Relaxed structures from a DFT study of In on Ga's site in free-standing monolayer GaS

They can include metastable forms and reference structures, such as a clean host or a free molecule. Learned potentials proposed many of the starting structures, and made any amorphous part.

A slab (Ga71InS72, charge -1, net moment 1 μB), relaxed in r2SCAN+rVV10:
144
Lattice="21.4627 0 0 -10.7314 18.5873 0 0 0 21" pbc="T T F"
S 0.001 2.102 8.132
S -8.91 17.541 8.121
S 8.911 17.541 8.122
S 3.571 2.064 8.208
S 7.153 2.069 8.163
S 10.732 2.069 8.169
S 14.311 2.069 8.162
S 17.892 2.064 8.207
S -1.79 5.165 8.185
S 1.793 5.165 8.186
S 5.367 5.163 8.164
S 8.945 5.167 8.158
S 12.519 5.167 8.158
S 16.097 5.163 8.164
S -3.577 8.263 8.156
S 0.001 8.264 8.166
S 3.578 8.263 8.156
S 7.155 8.263 8.166
S 10.732 8.261 8.157
S 14.309 8.263 8.166
S -5.366 11.362 8.152
S -1.787 11.362 8.155
S 1.788 11.361 8.155
S 5.367 11.362 8.152
S 8.944 11.365 8.158
S 12.519 11.365 8.159
S -7.156 14.459 8.176
S -3.576 14.459 8.165
S 0.001 14.458 8.155
S 3.577 14.459 8.165
S 7.156 14.459 8.177
S 10.731 14.471 8.203
S -5.364 17.561 8.178
S -1.788 17.558 8.154
S 1.79 17.558 8.154
S 5.365 17.561 8.177
Ga 0 -0.001 9.093
Ga 7.164 0.005 9.237
Ga 14.301 0.006 9.237
Ga 8.938 3.106 9.24
Ga 12.526 3.106 9.24
Ga 3.587 6.205 9.239
Ga 7.158 6.191 9.239
Ga 10.732 6.198 9.233
Ga 14.306 6.191 9.239
Ga 17.877 6.204 9.239
Ga -5.359 9.302 9.234
Ga -1.796 9.301 9.236
Ga 1.798 9.301 9.236
Ga 5.36 9.303 9.234
Ga 8.951 9.3 9.236
Ga 12.512 9.3 9.236
Ga -7.152 12.387 9.234
Ga -3.577 12.385 9.234
Ga 0.001 12.394 9.228
Ga 3.579 12.385 9.234
Ga 7.153 12.387 9.234
Ga 10.731 12.382 9.248
Ga -5.365 15.492 9.246
Ga -1.78 15.497 9.235
Ga 1.782 15.497 9.235
Ga 5.367 15.492 9.246
Ga 0.001 18.581 9.235
Ga -1.774 3.104 9.269
Ga 1.775 3.104 9.27
Ga 5.38 3.106 9.253
Ga 16.085 3.106 9.253
Ga 0.001 6.201 9.251
Ga -8.929 15.504 9.264
Ga 8.928 15.505 9.265
Ga -7.157 18.571 9.266
Ga 7.157 18.571 9.266
In 0 -0.002 11.676
Ga 7.176 0.004 11.675
Ga 14.289 0.005 11.675
Ga -1.777 3.127 11.712
Ga 1.778 3.127 11.713
Ga 5.379 3.106 11.685
Ga 8.939 3.107 11.673
Ga 12.525 3.107 11.673
Ga 16.085 3.106 11.684
Ga 0.001 6.21 11.684
Ga 3.592 6.217 11.677
Ga 7.159 6.192 11.672
Ga 10.732 6.198 11.673
Ga 14.304 6.192 11.672
Ga 17.872 6.215 11.677
Ga -5.36 9.302 11.667
Ga -1.796 9.303 11.67
Ga 1.798 9.303 11.67
Ga 5.362 9.302 11.667
Ga 8.951 9.298 11.669
Ga 12.512 9.298 11.669
Ga -7.146 12.377 11.672
Ga -3.575 12.384 11.667
Ga 0.001 12.395 11.669
Ga 3.577 12.384 11.667
Ga 7.147 12.377 11.671
Ga 10.732 12.383 11.679
Ga -8.908 15.489 11.706
Ga -5.356 15.486 11.678
Ga -1.778 15.496 11.668
Ga 1.779 15.496 11.668
Ga 5.358 15.486 11.678
Ga 8.908 15.49 11.707
Ga -7.136 18.558 11.709
Ga 0.001 18.583 11.668
Ga 7.137 18.558 11.708
S 10.732 2.068 12.742
S 7.155 8.265 12.741
S 10.732 8.26 12.748
S 14.309 8.265 12.741
S -1.784 11.364 12.746
S 1.786 11.364 12.747
S -3.564 14.452 12.745
S 0.001 14.455 12.746
S 3.566 14.453 12.745
S 10.732 14.458 12.746
S 3.581 2.066 12.751
S 7.162 2.066 12.757
S 14.302 2.066 12.757
S 17.883 2.066 12.751
S -1.804 5.202 12.756
S 1.806 5.202 12.757
S 5.37 5.172 12.757
S 8.947 5.168 12.752
S 12.517 5.168 12.752
S 16.094 5.172 12.757
S -3.581 8.274 12.752
S 0 8.278 12.751
S 3.583 8.275 12.753
S -5.36 11.356 12.751
S 5.361 11.356 12.751
S 8.939 11.358 12.752
S 12.524 11.358 12.752
S -7.129 14.427 12.755
S 7.13 14.427 12.755
S -5.325 17.551 12.756
S -1.779 17.556 12.753
S 1.78 17.556 12.752
S 5.326 17.551 12.757
S 0.001 2.196 12.876
S -8.828 17.488 12.878
S 8.83 17.489 12.879

A slab (Ga71InS72, charge -2), relaxed in r2SCAN+rVV10:
144
Lattice="21.4627 0 0 -10.7314 18.5873 0 0 0 21" pbc="T T F"
S 0 2.333 7.832
S 3.575 2.045 8.245
S 17.888 2.045 8.245
S 7.155 2.067 8.209
S 10.731 2.067 8.217
S 14.308 2.068 8.208
S -1.812 5.214 8.182
S 1.812 5.214 8.182
S 5.372 5.174 8.205
S 8.946 5.175 8.223
S 12.517 5.175 8.223
S 16.091 5.174 8.204
S -3.591 8.288 8.218
S 0 8.292 8.199
S 3.591 8.287 8.218
S 7.164 8.281 8.243
S 14.3 8.282 8.243
S -1.795 11.373 8.232
S 1.795 11.373 8.232
S 0 14.459 8.235
S -1.787 17.548 8.213
S 1.788 17.548 8.213
S -8.926 17.554 8.206
S 8.928 17.555 8.205
S 10.732 8.284 8.252
S -5.381 11.377 8.259
S 5.382 11.376 8.257
S 8.956 11.391 8.291
S 12.508 11.391 8.292
S -7.175 14.476 8.292
S -3.587 14.461 8.253
S 3.586 14.461 8.252
S 7.172 14.474 8.286
S -5.37 17.55 8.28
S 5.371 17.55 8.279
S 10.731 14.507 8.4
Ga 0.002 0.275 9.155
Ga -1.707 3.093 9.202
Ga 1.708 3.093 9.202
Ga 0 6.207 9.25
Ga 7.157 0.001 9.297
Ga 14.307 0.001 9.296
Ga 5.353 3.1 9.282
Ga 8.936 3.099 9.286
Ga 12.527 3.099 9.286
Ga 16.109 3.101 9.282
Ga -3.579 6.211 9.281
Ga 3.579 6.211 9.281
Ga 7.148 6.203 9.295
Ga 10.732 6.209 9.303
Ga 14.315 6.203 9.295
Ga -5.366 9.311 9.314
Ga -1.789 9.3 9.291
Ga 1.79 9.3 9.291
Ga 5.367 9.311 9.314
Ga 8.944 9.321 9.334
Ga 12.52 9.321 9.334
Ga -3.584 12.4 9.321
Ga 0 12.394 9.305
Ga 3.585 12.399 9.32
Ga -1.794 15.491 9.307
Ga 1.795 15.491 9.307
Ga 5.391 15.48 9.349
Ga 0 18.58 9.285
Ga -7.16 12.436 9.357
Ga 7.16 12.435 9.355
Ga 10.731 12.429 9.404
Ga -5.391 15.481 9.35
Ga -7.204 18.563 9.353
Ga 7.205 18.563 9.353
Ga -8.982 15.614 9.467
Ga 8.977 15.612 9.462
In 10.731 18.008 11.62
Ga -1.684 2.996 11.661
Ga 1.684 2.995 11.661
Ga 5.354 3.092 11.713
Ga 8.936 3.096 11.723
Ga 12.527 3.096 11.722
Ga 16.109 3.092 11.712
Ga -3.562 6.167 11.712
Ga 0 6.169 11.686
Ga 3.563 6.167 11.712
Ga 7.143 6.192 11.732
Ga 10.732 6.2 11.738
Ga 14.32 6.193 11.731
Ga -5.349 9.28 11.748
Ga -1.782 9.275 11.728
Ga 1.783 9.275 11.728
Ga 5.35 9.28 11.748
Ga 0.001 12.378 11.741
Ga -1.785 15.484 11.744
Ga 1.787 15.484 11.743
Ga -3.546 18.581 11.727
Ga 0 18.578 11.72
Ga 3.547 18.581 11.726
Ga 8.938 9.306 11.769
Ga 12.526 9.305 11.769
Ga -7.135 12.4 11.794
Ga -3.571 12.382 11.758
Ga 3.572 12.382 11.757
Ga 7.137 12.402 11.792
Ga 10.731 12.411 11.836
Ga -5.368 15.468 11.79
Ga 5.372 15.468 11.789
Ga -7.158 18.535 11.812
Ga 7.159 18.534 11.812
Ga -8.941 15.573 11.894
Ga 8.951 15.582 11.888
S 3.56 2.086 12.748
S 17.903 2.086 12.747
S -1.776 5.115 12.732
S 1.777 5.115 12.732
S 0 1.981 12.805
S 7.156 2.069 12.796
S 10.732 2.065 12.788
S 14.308 2.069 12.796
S 5.362 5.156 12.799
S 8.941 5.161 12.801
S 12.523 5.161 12.801
S 16.102 5.157 12.798
S -3.56 8.231 12.804
S 0.001 8.233 12.79
S 3.561 8.231 12.804
S 7.145 8.249 12.82
S 14.318 8.248 12.82
S 10.732 8.254 12.829
S -5.338 11.326 12.839
S -1.778 11.336 12.815
S 1.779 11.336 12.814
S 5.339 11.327 12.838
S -3.546 14.441 12.836
S 0.001 14.444 12.813
S 3.548 14.441 12.834
S -5.283 17.555 12.822
S -1.764 17.553 12.814
S 1.766 17.553 12.813
S 5.284 17.555 12.82
S 8.925 11.345 12.87
S 12.538 11.345 12.87
S -7.088 14.402 12.913
S 7.094 14.405 12.909
S 10.732 14.448 12.92
S -8.666 17.493 13.164
S 8.663 17.494 13.168

A slab (Ga71InS72, charge -2, net moment 2 μB), relaxed in r2SCAN+rVV10:
144
Lattice="21.4627 0 0 -10.7314 18.5873 0 0 0 21" pbc="T T F"
S 0.001 2.171 8.017
S -8.914 17.543 8.134
S 8.914 17.544 8.134
S 3.576 2.055 8.206
S 7.155 2.067 8.168
S 10.732 2.066 8.168
S 14.308 2.067 8.167
S 17.888 2.056 8.203
S -1.797 5.172 8.174
S 1.797 5.172 8.175
S 5.369 5.163 8.171
S 8.944 5.167 8.177
S 12.519 5.166 8.175
S 16.095 5.164 8.172
S -3.581 8.269 8.172
S 0.001 8.267 8.167
S 3.582 8.269 8.173
S 7.158 8.271 8.18
S 10.732 8.273 8.182
S 14.307 8.271 8.179
S -5.37 11.367 8.19
S -1.789 11.36 8.178
S 1.79 11.36 8.178
S 5.372 11.368 8.19
S 8.948 11.372 8.207
S 12.517 11.371 8.208
S -7.168 14.471 8.21
S -3.582 14.459 8.185
S 0 14.459 8.176
S 3.584 14.459 8.184
S 7.168 14.47 8.211
S -1.787 17.55 8.17
S 1.788 17.55 8.17
S -5.364 17.551 8.211
S 5.365 17.551 8.209
S 10.732 14.474 8.252
Ga 0 0.07 9.095
Ga 10.731 0.002 9.246
Ga -1.756 3.088 9.237
Ga 1.756 3.087 9.238
Ga 8.943 3.093 9.245
Ga 12.521 3.095 9.244
Ga -3.58 6.206 9.249
Ga -0.002 6.202 9.243
Ga 3.584 6.205 9.25
Ga -1.788 9.292 9.248
Ga 1.788 9.293 9.247
Ga 7.164 0.008 9.255
Ga 14.301 0.008 9.254
Ga 5.368 3.097 9.252
Ga 16.095 3.096 9.252
Ga 7.152 6.207 9.252
Ga 10.734 6.21 9.254
Ga 14.306 6.206 9.252
Ga -5.365 9.301 9.254
Ga 5.366 9.298 9.255
Ga 8.943 9.301 9.264
Ga 12.521 9.298 9.265
Ga -7.153 12.418 9.277
Ga -3.578 12.401 9.261
Ga 0.001 12.401 9.255
Ga 3.575 12.402 9.261
Ga 7.156 12.417 9.277
Ga 10.732 12.407 9.299
Ga -8.976 15.548 9.336
Ga -5.377 15.477 9.277
Ga -1.792 15.485 9.253
Ga 1.792 15.483 9.253
Ga 5.377 15.479 9.276
Ga 8.977 15.547 9.336
Ga -7.175 18.574 9.287
Ga 7.172 18.577 9.286
In 10.733 18.352 11.638
Ga 7.183 0.002 11.682
Ga 10.731 0.001 11.677
Ga 14.283 0.002 11.682
Ga -1.742 3.061 11.686
Ga 1.743 3.06 11.686
Ga 5.368 3.093 11.686
Ga 8.943 3.092 11.682
Ga 12.52 3.094 11.682
Ga 16.095 3.092 11.685
Ga -3.576 6.193 11.679
Ga -0.002 6.191 11.676
Ga 3.581 6.193 11.679
Ga 7.151 6.203 11.684
Ga 10.734 6.205 11.684
Ga 14.307 6.202 11.683
Ga -5.359 9.288 11.691
Ga -1.786 9.283 11.685
Ga 1.786 9.285 11.686
Ga 5.36 9.285 11.69
Ga 8.941 9.295 11.701
Ga 12.523 9.292 11.7
Ga -7.139 12.397 11.709
Ga -3.571 12.393 11.694
Ga 0.002 12.394 11.685
Ga 3.568 12.393 11.694
Ga 7.142 12.396 11.709
Ga 10.732 12.403 11.732
Ga -5.364 15.469 11.715
Ga -1.786 15.481 11.69
Ga 1.787 15.478 11.689
Ga 5.364 15.471 11.714
Ga -7.14 18.557 11.735
Ga 7.138 18.559 11.733
Ga -8.951 15.53 11.764
Ga 8.952 15.529 11.762
S 3.579 2.072 12.745
S 17.886 2.073 12.746
S -1.791 5.155 12.74
S 1.792 5.155 12.738
S 0 2.09 12.831
S 7.161 2.066 12.763
S 10.733 2.064 12.755
S 14.302 2.066 12.763
S 5.369 5.16 12.762
S 8.944 5.161 12.756
S 12.52 5.16 12.758
S 16.095 5.161 12.76
S -3.572 8.252 12.762
S 0.001 8.253 12.76
S 3.572 8.253 12.762
S 7.151 8.259 12.769
S 10.732 8.259 12.773
S 14.314 8.258 12.769
S -5.349 11.341 12.774
S -1.782 11.346 12.764
S 1.783 11.346 12.764
S 5.35 11.342 12.773
S 8.934 11.351 12.785
S 12.531 11.35 12.784
S -7.121 14.424 12.809
S -3.559 14.447 12.778
S 3.561 14.447 12.778
S 7.122 14.425 12.807
S 10.732 14.449 12.821
S 0 14.452 12.766
S -5.308 17.549 12.768
S -1.771 17.549 12.765
S 1.773 17.549 12.764
S 5.31 17.549 12.769
S -8.759 17.496 12.983
S 8.761 17.497 12.98

A slab (Ga71InS72, charge +1, net moment 1 μB), relaxed in HSE06:
144
Lattice="21.5908 0 0 -10.7954 18.6982 0 0 0 21" pbc="T T F"
S 3.609 2.083 8.21
S 7.202 2.079 8.196
S 10.796 2.079 8.19
S 14.39 2.079 8.196
S 17.983 2.083 8.21
S -1.803 5.206 8.198
S 1.804 5.206 8.198
S 5.402 5.197 8.196
S 8.998 5.195 8.189
S 12.593 5.195 8.189
S 16.19 5.197 8.196
S -3.599 8.314 8.189
S 0 8.309 8.199
S 3.6 8.314 8.189
S 7.199 8.309 8.19
S 10.796 8.308 8.189
S 14.393 8.309 8.19
S -5.394 11.423 8.189
S -1.798 11.427 8.191
S 1.799 11.427 8.191
S 5.395 11.423 8.189
S 8.996 11.422 8.196
S 12.596 11.422 8.196
S -7.188 14.533 8.198
S -3.599 14.543 8.199
S 0 14.542 8.191
S 3.6 14.543 8.199
S 7.189 14.533 8.198
S 10.796 14.532 8.21
S -5.385 17.657 8.198
S -1.795 17.658 8.189
S 1.795 17.658 8.189
S 5.385 17.657 8.198
S 0 2.134 8.266
S -8.947 17.631 8.266
S 8.947 17.631 8.266
Ga 0 0 9.033
Ga 3.672 0.027 9.291
Ga 7.219 0.004 9.262
Ga 10.796 0.004 9.257
Ga 14.372 0.004 9.262
Ga 17.92 0.027 9.291
Ga 5.425 3.131 9.269
Ga 9.005 3.123 9.259
Ga 12.587 3.122 9.26
Ga 16.167 3.131 9.269
Ga 1.86 3.166 9.291
Ga 19.732 3.166 9.291
Ga 0 6.243 9.271
Ga 3.613 6.249 9.262
Ga 7.207 6.236 9.259
Ga 10.796 6.232 9.258
Ga 14.385 6.236 9.26
Ga 17.978 6.249 9.262
Ga 5.402 9.347 9.257
Ga 8.998 9.339 9.259
Ga 12.594 9.339 9.259
Ga 16.19 9.347 9.257
Ga -1.802 9.353 9.26
Ga 1.803 9.353 9.26
Ga 7.19 12.444 9.262
Ga 10.796 12.435 9.269
Ga 14.402 12.444 9.262
Ga -3.596 12.46 9.26
Ga 0 12.465 9.259
Ga 3.597 12.46 9.26
Ga 8.983 15.505 9.291
Ga 12.608 15.505 9.291
Ga -5.388 15.576 9.271
Ga -1.794 15.582 9.26
Ga 1.794 15.582 9.26
Ga 5.389 15.576 9.271
Ga 3.691 0.01 11.75
Ga 7.231 0.003 11.725
Ga 10.796 0.004 11.719
Ga 14.361 0.003 11.725
Ga 17.9 0.01 11.75
Ga 5.423 3.131 11.733
Ga 9.005 3.123 11.722
Ga 12.587 3.123 11.722
Ga 16.169 3.131 11.733
Ga 1.855 3.191 11.75
Ga 19.737 3.191 11.75
Ga 7.208 6.236 11.722
Ga 10.796 6.232 11.721
Ga 14.384 6.236 11.722
Ga 0 6.253 11.734
Ga 3.619 6.26 11.725
Ga 17.973 6.26 11.725
Ga 5.402 9.347 11.719
Ga 8.999 9.338 11.722
Ga 12.593 9.338 11.722
Ga 16.19 9.347 11.719
Ga -1.802 9.356 11.722
Ga 1.803 9.356 11.722
Ga 7.183 12.434 11.725
Ga 10.796 12.436 11.733
Ga 14.408 12.434 11.725
Ga -3.593 12.458 11.722
Ga 0 12.465 11.721
Ga 3.594 12.458 11.722
Ga 8.959 15.496 11.75
Ga 12.632 15.496 11.75
Ga -5.379 15.571 11.734
Ga -1.791 15.581 11.722
Ga 1.792 15.581 11.722
Ga 5.38 15.571 11.734
In 0.001 0 11.814
S 3.615 2.086 12.807
S 7.209 2.079 12.792
S 10.796 2.078 12.789
S 14.383 2.079 12.793
S 17.977 2.086 12.807
S 0.001 2.242 12.811
S -1.818 5.243 12.811
S 1.819 5.243 12.811
S 5.405 5.203 12.792
S 9 5.196 12.791
S 12.592 5.196 12.791
S 16.186 5.203 12.793
S -3.603 8.323 12.793
S 0 8.323 12.79
S 3.604 8.323 12.793
S 7.198 8.31 12.789
S 10.796 8.306 12.791
S 14.394 8.31 12.789
S -5.388 11.415 12.793
S -1.796 11.428 12.79
S 1.797 11.428 12.79
S 5.389 11.415 12.793
S 8.992 11.415 12.792
S 12.6 11.415 12.792
S -7.163 14.502 12.811
S -3.586 14.536 12.79
S 0 14.54 12.79
S 3.587 14.536 12.79
S 7.164 14.502 12.811
S 10.796 14.525 12.807
S -8.853 17.577 12.811
S 8.854 17.577 12.811
S -5.345 17.651 12.811
S -1.785 17.657 12.793
S 1.785 17.657 12.793
S 5.346 17.651 12.811

A slab (Ga71InS72, charge +2), relaxed in HSE06:
144
Lattice="21.5908 0 0 -10.7954 18.6982 0 0 0 21" pbc="T T F"
S 3.62 2.09 8.146
S 7.206 2.083 8.137
S 10.796 2.08 8.129
S 14.386 2.083 8.137
S 17.972 2.09 8.146
S 5.407 5.199 8.137
S 9 5.196 8.128
S 12.592 5.196 8.128
S 16.185 5.198 8.137
S -3.6 8.314 8.126
S 0 8.305 8.137
S 3.601 8.314 8.126
S 7.199 8.309 8.129
S 10.796 8.307 8.128
S 14.392 8.309 8.129
S -5.395 11.424 8.126
S -1.799 11.427 8.131
S 1.8 11.427 8.132
S 5.396 11.424 8.126
S 8.997 11.417 8.137
S 12.594 11.417 8.136
S -3.603 14.546 8.137
S 0 14.544 8.131
S 3.603 14.546 8.137
S 10.796 14.519 8.146
S -1.795 17.659 8.126
S 1.796 17.659 8.126
S 0.001 2.191 8.164
S -1.807 5.197 8.159
S 1.808 5.197 8.159
S -7.198 14.535 8.158
S 7.199 14.535 8.159
S -8.897 17.603 8.163
S 8.899 17.603 8.164
S -5.391 17.665 8.159
S 5.391 17.665 8.159
Ga 0 0 8.303
Ga 7.235 0.012 9.206
Ga 10.796 0.005 9.197
Ga 14.357 0.011 9.206
Ga 3.692 0.061 9.246
Ga 17.9 0.06 9.247
Ga 5.447 3.145 9.216
Ga 9.012 3.128 9.202
Ga 12.58 3.128 9.202
Ga 16.144 3.145 9.216
Ga 1.899 3.167 9.247
Ga 19.694 3.167 9.247
Ga 7.215 6.24 9.202
Ga 10.796 6.233 9.199
Ga 14.377 6.24 9.201
Ga 0.001 6.251 9.218
Ga 3.627 6.26 9.206
Ga 17.964 6.26 9.206
Ga 5.403 9.347 9.197
Ga 8.999 9.33 9.201
Ga 12.592 9.33 9.201
Ga 16.189 9.347 9.196
Ga -1.802 9.354 9.2
Ga 1.803 9.353 9.2
Ga 7.188 12.428 9.206
Ga 10.796 12.409 9.216
Ga 14.403 12.428 9.205
Ga -3.596 12.461 9.199
Ga 0 12.466 9.198
Ga 3.597 12.461 9.2
Ga 9.002 15.472 9.246
Ga 12.589 15.472 9.246
Ga -5.381 15.573 9.218
Ga -1.794 15.583 9.2
Ga 1.794 15.583 9.2
Ga 5.382 15.573 9.218
Ga 3.716 0.046 11.704
Ga 7.25 0.011 11.668
Ga 10.796 0.005 11.661
Ga 14.341 0.011 11.668
Ga 17.876 0.046 11.704
Ga 5.448 3.145 11.686
Ga 9.013 3.13 11.666
Ga 12.579 3.13 11.666
Ga 16.144 3.145 11.685
Ga 1.898 3.195 11.704
Ga 19.694 3.195 11.704
Ga 7.217 6.24 11.666
Ga 10.796 6.233 11.663
Ga 14.375 6.241 11.666
Ga 0 6.265 11.676
Ga 3.635 6.273 11.668
Ga 17.957 6.273 11.668
Ga 5.403 9.347 11.661
Ga 9 9.329 11.666
Ga 12.592 9.329 11.665
Ga 16.189 9.347 11.66
Ga -1.803 9.358 11.663
Ga 1.804 9.358 11.663
Ga 7.18 12.414 11.667
Ga 10.796 12.408 11.685
Ga 14.411 12.415 11.667
Ga -3.593 12.458 11.663
Ga 0 12.466 11.66
Ga 3.593 12.458 11.663
Ga 8.978 15.458 11.704
Ga 12.614 15.458 11.704
Ga -5.369 15.566 11.676
Ga -1.789 15.581 11.663
Ga 1.79 15.581 11.663
Ga 5.37 15.566 11.676
S 7.217 2.082 12.744
S 10.796 2.078 12.734
S 14.374 2.082 12.743
S -1.825 5.246 12.746
S 1.826 5.246 12.746
S 5.412 5.209 12.744
S 9.003 5.197 12.738
S 12.589 5.197 12.738
S 16.18 5.209 12.743
S -3.604 8.327 12.739
S 0 8.325 12.737
S 3.605 8.327 12.74
S 7.198 8.31 12.734
S 10.796 8.304 12.738
S 14.394 8.31 12.734
S -5.386 11.413 12.739
S -1.797 11.428 12.731
S 1.797 11.428 12.731
S 5.387 11.413 12.74
S 8.99 11.407 12.743
S 12.601 11.407 12.743
S -7.165 14.495 12.745
S -3.586 14.536 12.737
S 0 14.54 12.731
S 3.586 14.536 12.737
S 7.166 14.495 12.745
S -5.34 17.656 12.745
S -1.782 17.656 12.74
S 1.782 17.656 12.74
S 5.34 17.656 12.745
In 0 0 12.802
S 3.628 2.094 12.783
S 17.964 2.095 12.783
S 10.796 14.51 12.783
S 0.001 2.37 12.873
S -8.743 17.513 12.874
S 8.743 17.513 12.874

A slab (Ga71InS72), relaxed in HSE06:
144
Lattice="21.5908 0 0 -10.7954 18.6982 0 0 0 21" pbc="T T F"
S 0 2.108 8.129
S -8.969 17.644 8.124
S 8.969 17.644 8.124
S 3.592 2.073 8.197
S 7.195 2.078 8.163
S 10.795 2.078 8.161
S 14.396 2.078 8.162
S 18 2.074 8.196
S -1.799 5.191 8.182
S 1.8 5.191 8.182
S 5.397 5.19 8.164
S 8.996 5.193 8.16
S 12.595 5.193 8.16
S 16.194 5.19 8.164
S -3.597 8.309 8.16
S 0 8.308 8.165
S 3.598 8.309 8.16
S 7.197 8.308 8.16
S 10.796 8.308 8.158
S 14.394 8.308 8.16
S -5.396 11.425 8.156
S -1.799 11.425 8.161
S 1.799 11.425 8.161
S 5.397 11.425 8.156
S 8.998 11.426 8.159
S 12.593 11.426 8.159
S -7.198 14.542 8.175
S -3.598 14.542 8.161
S 0 14.542 8.16
S 3.599 14.542 8.16
S 7.198 14.542 8.175
S 10.796 14.551 8.191
S -5.398 17.66 8.178
S -1.799 17.658 8.157
S 1.799 17.658 8.157
S 5.399 17.66 8.177
Ga 0 -0.001 9.1
Ga 7.204 0.002 9.229
Ga 10.796 -0.001 9.223
Ga 14.387 0.002 9.229
Ga 5.402 3.118 9.239
Ga 8.996 3.116 9.227
Ga 12.595 3.116 9.227
Ga 16.189 3.118 9.239
Ga 0 6.237 9.24
Ga 3.604 6.236 9.232
Ga 7.197 6.231 9.227
Ga 10.796 6.231 9.225
Ga 14.394 6.231 9.227
Ga 17.987 6.236 9.232
Ga -5.397 9.348 9.223
Ga -1.8 9.348 9.228
Ga 1.8 9.348 9.228
Ga 5.397 9.348 9.223
Ga 8.997 9.348 9.224
Ga 12.594 9.348 9.224
Ga -3.599 12.464 9.225
Ga 0 12.464 9.225
Ga 3.599 12.463 9.225
Ga 7.196 12.457 9.226
Ga 10.796 12.46 9.234
Ga 14.395 12.457 9.227
Ga -8.99 15.59 9.248
Ga -5.393 15.578 9.235
Ga -1.799 15.582 9.225
Ga 1.799 15.582 9.224
Ga 5.394 15.578 9.234
Ga 8.991 15.59 9.248
Ga 7.202 18.688 9.25
Ga -1.788 3.116 9.254
Ga 1.789 3.116 9.253
Ga -7.202 18.688 9.25
In 0 -0.002 11.701
Ga 7.215 0.001 11.689
Ga 10.796 -0.002 11.684
Ga 14.376 0.001 11.688
Ga -1.79 3.142 11.723
Ga 1.79 3.141 11.723
Ga 5.402 3.117 11.699
Ga 8.997 3.117 11.689
Ga 12.595 3.117 11.689
Ga 16.189 3.117 11.699
Ga 0 6.246 11.701
Ga 3.61 6.246 11.692
Ga 7.199 6.232 11.689
Ga 10.796 6.232 11.687
Ga 14.392 6.232 11.689
Ga 17.981 6.246 11.691
Ga -5.398 9.349 11.685
Ga 5.398 9.349 11.685
Ga 8.998 9.348 11.686
Ga 12.593 9.348 11.686
Ga -1.801 9.351 11.69
Ga 1.801 9.351 11.69
Ga 7.191 12.448 11.686
Ga 14.401 12.448 11.686
Ga -3.597 12.462 11.687
Ga 0 12.464 11.686
Ga 3.597 12.462 11.687
Ga 10.796 12.461 11.694
Ga -8.969 15.577 11.717
Ga -5.386 15.573 11.695
Ga -1.796 15.58 11.687
Ga 1.797 15.58 11.686
Ga 5.386 15.573 11.695
Ga 8.969 15.577 11.717
Ga -7.18 18.675 11.72
Ga 7.18 18.675 11.719
S 3.599 2.075 12.757
S 7.202 2.076 12.76
S 10.796 2.076 12.751
S 14.389 2.077 12.76
S 17.992 2.075 12.756
S -1.813 5.226 12.764
S 1.814 5.226 12.764
S 5.402 5.197 12.761
S 8.998 5.194 12.754
S 12.593 5.194 12.754
S 16.189 5.197 12.761
S -3.603 8.319 12.758
S 0 8.322 12.762
S 3.603 8.319 12.758
S 7.198 8.31 12.751
S 10.796 8.308 12.752
S 14.393 8.31 12.751
S -5.392 11.419 12.755
S -1.798 11.427 12.754
S 1.798 11.428 12.754
S 5.393 11.419 12.755
S 8.995 11.422 12.756
S 12.596 11.422 12.756
S -7.175 14.513 12.758
S -3.588 14.536 12.757
S 0 14.541 12.752
S 3.588 14.536 12.757
S 7.176 14.513 12.757
S 10.795 14.542 12.751
S -5.362 17.653 12.759
S -1.79 17.656 12.756
S 1.79 17.656 12.756
S 5.362 17.653 12.759
S 0 2.209 12.876
S -8.88 17.59 12.873
S 8.881 17.59 12.873
